Relaxed crystal structures

MgGeO3 (Pbca), relaxed in HSE06:
{"group": "Pbca", "cell": {"a": 5.353, "b": 18.862, "c": 8.977}, "sites": [["Mg", "8c", 0.1479, 0.1234, 0.156], ["Mg", "8c", 0.1556, 0.1223, 0.5097], ["Ge", "8c", 0.0438, 0.729, 0.6552], ["Ge", "8c", 0.1947, 0.0277, 0.8395], ["O", "8c", 0.0231, 0.6795, 0.1597], ["O", "8c", 0.037, 0.6867, 0.4868], ["O", "8c", 0.1261, 0.5551, 0.6796], ["O", "8c", 0.1594, 0.1935, 0.7091], ["O", "8c", 0.1712, 0.5698, 0.9875], ["O", "8c", 0.1861, 0.5646, 0.3381]]}

Mg2CdWO6 (R3), relaxed in HSE06:
{"group": "R3", "cell": {"a": 5.259, "c": 14.242}, "sites": [["Mg", "3a", 0, 0, 0], ["Mg", "3a", 0, 0, 0.5003], ["Cd", "3a", 0, 0, 0.2225], ["W", "3a", 0, 0, 0.7026], ["O", "9b", 0.0137, 0.6542, 0.4292], ["O", "9b", 0.0311, 0.2936, 0.6082]]}

Mg2CdTeO6 (R3), relaxed in HSE06:
{"group": "R3", "cell": {"a": 5.269, "c": 14.281}, "sites": [["Mg", "3a", 0, 0, 0], ["Mg", "3a", 0, 0, 0.4879], ["Cd", "3a", 0, 0, 0.2143], ["Te", "3a", 0, 0, 0.6914], ["O", "9b", 0.0106, 0.6521, 0.4246], ["O", "9b", 0.0305, 0.2949, 0.6036]]}

Mg2ZnWO6 (R3), relaxed in HSE06:
{"group": "R3", "cell": {"a": 5.164, "c": 13.842}, "sites": [["Mg", "3a", 0, 0, 0], ["Mg", "3a", 0, 0, 0.2945], ["Zn", "3a", 0, 0, 0.54], ["W", "3a", 0, 0, 0.7926], ["O", "9b", 0.0163, 0.2964, 0.8914], ["O", "9b", 0.0375, 0.6907, 0.3938]]}

Mg7Al22O40 (Cm), relaxed in HSE06:
{"group": "Cm", "cell": {"a": 9.814, "b": 5.672, "c": 23.371, "beta": 98.22}, "sites": [["Mg", "2a", 0, 0, 0], ["Mg", "2a", 0.0557, 0, 0.1555], ["Mg", "2a", 0.1255, 0, 0.8774], ["Mg", "2a", 0.2494, 0, 0.7523], ["Mg", "2a", 0.4055, 0, 0.2058], ["Mg", "2a", 0.6559, 0, 0.9549], ["Mg", "2a", 0.7178, 0, 0.6749], ["Al", "2a", 0.1431, 0, 0.3867], ["Al", "2a", 0.1826, 0, 0.5997], ["Al", "2a", 0.3284, 0, 0.9783], ["Al", "2a", 0.4617, 0, 0.3589], ["Al", "2a", 0.504, 0, 0.5732], ["Al", "2a", 0.5294, 0, 0.08], ["Al", "2a", 0.5884, 0, 0.7994], ["Al", "2a", 0.7307, 0, 0.1802], ["Al", "2a", 0.8003, 0, 0.4086], ["Al", "2a", 0.8535, 0, 0.5509], ["Al", "2a", 0.9181, 0, 0.774], ["Al", "2a", 0.9311, 0, 0.2821], ["Al", "4b", 0.0751, 0.2512, 0.4801], ["Al", "4b", 0.1819, 0.2521, 0.2818], ["Al", "4b", 0.2797, 0.249, 0.0797], ["Al", "4b", 0.3725, 0.2451, 0.878], ["Al", "4b", 0.4669, 0.2543, 0.6763], ["O", "2a", 0.0533, 0, 0.7219], ["O", "2a", 0.0861, 0, 0.242], ["O", "2a", 0.1584, 0, 0.5239], ["O", "2a", 0.1961, 0, 0.0334], ["O", "2a", 0.2739, 0, 0.3307], ["O", "2a", 0.2853, 0, 0.835], ["O", "2a", 0.3771, 0, 0.1233], ["O", "2a", 0.3716, 0, 0.6267], ["O", "2a", 0.4624, 0, 0.9262], ["O", "2a", 0.4906, 0, 0.433], ["O", "2a", 0.5583, 0, 0.7212], ["O", "2a", 0.6011, 0, 0.2359], ["O", "2a", 0.6649, 0, 0.5271], ["O", "2a", 0.6827, 0, 0.0396], ["O", "2a", 0.7744, 0, 0.8253], ["O", "2a", 0.7806, 0, 0.3285], ["O", "2a", 0.8619, 0, 0.1297], ["O", "2a", 0.8757, 0, 0.6278], ["O", "2a", 0.9609, 0, 0.9163], ["O", "2a", 0.9866, 0, 0.4286], ["O", "4b", 0.0105, 0.2406, 0.8243], ["O", "4b", 0.0347, 0.236, 0.3285], ["O", "4b", 0.1037, 0.2605, 0.626], ["O", "4b", 0.1392, 0.2774, 0.1298], ["O", "4b", 0.2114, 0.2508, 0.4271], ["O", "4b", 0.2427, 0.2291, 0.9293], ["O", "4b", 0.3235, 0.2778, 0.2362], ["O", "4b", 0.3338, 0.2714, 0.7236], ["O", "4b", 0.4231, 0.2242, 0.034], ["O", "4b", 0.4355, 0.2479, 0.5275]]}
